Relaxed structures from a DFT study of CNH2 adsorbed on Ni(111)

They can include metastable forms and reference structures, such as a clean host or a free molecule. Learned potentials proposed many of the starting structures, and made any amorphous part.

A slab (CH2NNi64, net moment 38 μB), relaxed in rev-vdW-DF2 with the first 32 atoms held:
68
Lattice="9.8909 0 0 -4.9455 8.5658 0 0 0 22.5" pbc="T T F"
Ni 0 0 6
Ni 2.473 0 6
Ni 4.946 0 6
Ni 7.418 0 6
Ni -1.236 2.141 6
Ni 1.236 2.141 6
Ni 3.709 2.141 6
Ni 6.182 2.141 6
Ni -2.473 4.283 6
Ni 0 4.283 6
Ni 2.473 4.283 6
Ni 4.946 4.283 6
Ni -3.709 6.424 6
Ni -1.236 6.424 6
Ni 1.236 6.424 6
Ni 3.709 6.424 6
Ni 0 1.428 8.019
Ni 2.473 1.428 8.019
Ni 4.946 1.428 8.019
Ni 7.418 1.428 8.019
Ni -1.236 3.569 8.019
Ni 1.236 3.569 8.019
Ni 3.709 3.569 8.019
Ni 6.182 3.569 8.019
Ni -2.473 5.71 8.019
Ni 0 5.71 8.019
Ni 2.473 5.71 8.019
Ni 4.946 5.71 8.019
Ni -3.709 7.852 8.019
Ni -1.236 7.852 8.019
Ni 1.236 7.852 8.019
Ni 3.709 7.852 8.019
Ni 1.242 0.711 10.032
Ni 3.721 0.712 10.038
Ni 6.186 0.711 10.015
Ni 8.652 0.708 10.041
Ni 7.417 2.846 10.041
Ni 0.001 2.85 10.03
Ni 2.478 2.852 10.028
Ni 4.95 2.851 10.033
Ni -1.231 4.994 10.032
Ni 1.241 4.996 10.029
Ni 3.715 4.994 10.033
Ni 6.187 4.991 10.032
Ni -2.465 7.137 10.033
Ni 0.01 7.143 10.039
Ni 2.477 7.137 10.033
Ni 4.949 7.136 10.031
Ni 1.243 2.138 12.03
Ni -1.206 2.151 12.026
Ni 3.691 2.157 12.022
Ni -2.464 4.287 12.031
Ni 0.006 4.281 12.03
Ni 2.479 4.28 12.03
Ni 4.953 4.284 12.033
Ni -3.701 6.422 12.032
Ni -1.23 6.423 12.031
Ni 1.247 6.392 12.023
Ni 3.722 6.42 12.032
Ni -4.931 8.559 12.031
Ni -2.465 8.562 12.031
Ni 6.183 2.16 12.102
Ni 2.494 8.547 12.103
Ni 0.002 8.559 12.104
C 6.242 0.743 13.286
N 6.186 0.717 14.627
H 5.696 1.443 15.146
H 1.654 8.516 15.155

A slab (CH2NNi64, net moment 37.9 μB), relaxed in rev-vdW-DF2 with the first 32 atoms held:
68
Lattice="9.8909 0 0 -4.9455 8.5658 0 0 0 22.5" pbc="T T F"
Ni 0 0 6
Ni 2.473 0 6
Ni 4.946 0 6
Ni 7.418 0 6
Ni -1.236 2.141 6
Ni 1.236 2.141 6
Ni 3.709 2.141 6
Ni 6.182 2.141 6
Ni -2.473 4.283 6
Ni 0 4.283 6
Ni 2.473 4.283 6
Ni 4.946 4.283 6
Ni -3.709 6.424 6
Ni -1.236 6.424 6
Ni 1.236 6.424 6
Ni 3.709 6.424 6
Ni 0 1.428 8.019
Ni 2.473 1.428 8.019
Ni 4.946 1.428 8.019
Ni 7.418 1.428 8.019
Ni -1.236 3.569 8.019
Ni 1.236 3.569 8.019
Ni 3.709 3.569 8.019
Ni 6.182 3.569 8.019
Ni -2.473 5.71 8.019
Ni 0 5.71 8.019
Ni 2.473 5.71 8.019
Ni 4.946 5.71 8.019
Ni -3.709 7.852 8.019
Ni -1.236 7.852 8.019
Ni 1.236 7.852 8.019
Ni 3.709 7.852 8.019
Ni 1.238 0.712 10.03
Ni 3.714 0.711 10.032
Ni 6.191 0.711 10.03
Ni 8.66 0.718 10.038
Ni 0.002 2.854 10.033
Ni 2.475 2.855 10.03
Ni 4.952 2.854 10.03
Ni 7.423 2.855 10.032
Ni -1.234 4.993 10.032
Ni 1.236 4.99 10.038
Ni 3.714 4.995 10.03
Ni 6.192 4.991 10.036
Ni -2.469 7.133 10.03
Ni 0.007 7.132 10.03
Ni 2.477 7.136 10.033
Ni 4.95 7.135 10.03
Ni 1.266 2.124 12.026
Ni 3.714 2.139 12.03
Ni 6.159 2.122 12.025
Ni 2.48 4.281 12.025
Ni 4.955 4.281 12.027
Ni -3.702 6.417 12.027
Ni 1.245 6.422 12.031
Ni 3.717 6.42 12.031
Ni -1.231 6.454 12.025
Ni -4.94 8.56 12.025
Ni -2.468 8.563 12.03
Ni 0.007 8.562 12.031
Ni 2.479 8.56 12.031
Ni 8.647 2.12 12.111
Ni -2.464 4.278 12.11
Ni 0.015 4.301 12.11
C -1.169 3.53 13.299
N -1.216 3.558 14.64
H 8.206 2.821 15.164
H -0.81 4.331 15.163
